Relaxed structures: R-3m Ba2NF(0001) on Fm-3m PbF2(111)

2 cells of Ba2NF(0001) on 2 of PbF2(111), with [11-20] along [10-1]; the film is strained by +4.8% and +4.8% in the plane and −7.1% along its normal. The learned potential PET-MAD placed the film on the substrate, for up to three pairs of terminations. DFT then relaxed up to 6 Å on each side of the interface, with the rest of the substrate held and the rest of the film rigid, and the same atoms of each slab alone.

The interface (16 Ba, 32 F, 8 N and 12 Pb atoms), relaxed in r2SCAN+rVV10:
68
Lattice="4.1675 0 0 0 7.2183 0 0 0 57.6" pbc="T T F"
F 4.166 0.006 6.655
F 2.083 3.616 6.655
Pb 2.077 1.208 7.318
Pb 4.161 4.817 7.318
F 4.167 2.412 8.245
F 2.083 6.021 8.245
F 2.085 1.206 9.779
F 0.001 4.815 9.779
Pb 4.164 2.409 10.705
Pb 2.08 6.019 10.705
F 0 0 11.575
F 2.084 3.609 11.575
F 0 2.406 13.277
F 2.084 6.015 13.277
Pb 0 0 14.127
Pb 2.084 3.609 14.127
F 2.084 1.203 14.978
F 0 4.812 14.978
F 0 0 16.679
F 2.084 3.609 16.679
Pb 2.084 1.203 17.53
Pb 0 4.812 17.53
F 0 2.406 18.381
F 2.084 6.015 18.381
F 2.084 1.203 20.082
F 0 4.812 20.082
Pb 0 2.42 20.939
Pb 2.084 5.991 20.931
F 2.085 3.633 21.693
F 0 7.177 21.886
F 4.167 2.319 23.471
F 2.081 6.069 23.464
Pb 4.164 7.212 24.268
Pb 2.083 3.595 24.407
F 4.166 4.816 25.111
F 2.082 1.164 25.276
F 2.079 3.661 26.749
Ba 4.163 4.801 27.981
Ba 2.078 1.322 28.062
N 4.161 2.486 29.395
N 2.075 6.057 29.595
Ba 4.16 0.027 30.931
Ba 2.078 3.723 30.925
F 2.077 1.262 32.59
F 4.16 4.871 32.59
Ba 4.155 2.466 34.211
Ba 2.072 6.075 34.211
N 4.163 0.059 35.644
N 2.079 3.668 35.644
Ba 2.073 1.264 37.083
Ba 4.157 4.873 37.083
F 4.16 2.465 38.691
F 2.077 6.074 38.691
Ba 4.155 0.06 40.312
Ba 2.072 3.669 40.312
N 2.079 1.262 41.745
N 4.163 4.871 41.745
Ba 4.157 2.467 43.185
Ba 2.073 6.076 43.185
F 4.16 0.059 44.792
F 2.077 3.668 44.792
Ba 2.067 1.32 46.593
Ba 4.151 4.809 46.615
N 4.162 2.47 47.896
N 2.075 6.08 48.121
Ba 4.153 7.196 49.458
Ba 2.07 3.826 49.601
F 4.158 4.908 50.729

The strained slab of R-3m Ba2NF(0001) alone (16 Ba, 8 F and 8 N atoms), relaxed in r2SCAN+rVV10:
32
Lattice="4.1675 0 0 0 7.2183 0 0 0 38.4" pbc="T T F"
F 2.066 3.646 7.28
Ba 4.15 4.745 8.42
Ba 2.065 1.384 8.574
N 4.152 2.486 9.879
N 2.064 6.065 10.094
Ba 4.148 0.024 11.411
Ba 2.063 3.763 11.426
F 2.065 1.269 13.098
F 4.149 4.878 13.098
Ba 4.144 2.473 14.718
Ba 2.061 6.082 14.718
N 4.152 0.065 16.152
N 2.068 3.674 16.152
Ba 2.062 1.271 17.591
Ba 4.145 4.88 17.591
F 4.149 2.472 19.199
F 2.065 6.081 19.199
Ba 4.144 0.067 20.82
Ba 2.061 3.676 20.82
N 2.068 1.268 22.253
N 4.152 4.877 22.253
Ba 4.145 2.474 23.692
Ba 2.062 6.083 23.692
F 4.149 0.066 25.3
F 2.065 3.675 25.3
Ba 2.056 1.326 27.1
Ba 4.14 4.815 27.122
N 4.151 2.476 28.404
N 2.064 6.086 28.628
Ba 4.141 7.202 29.966
Ba 2.059 3.833 30.109
F 4.146 4.914 31.236
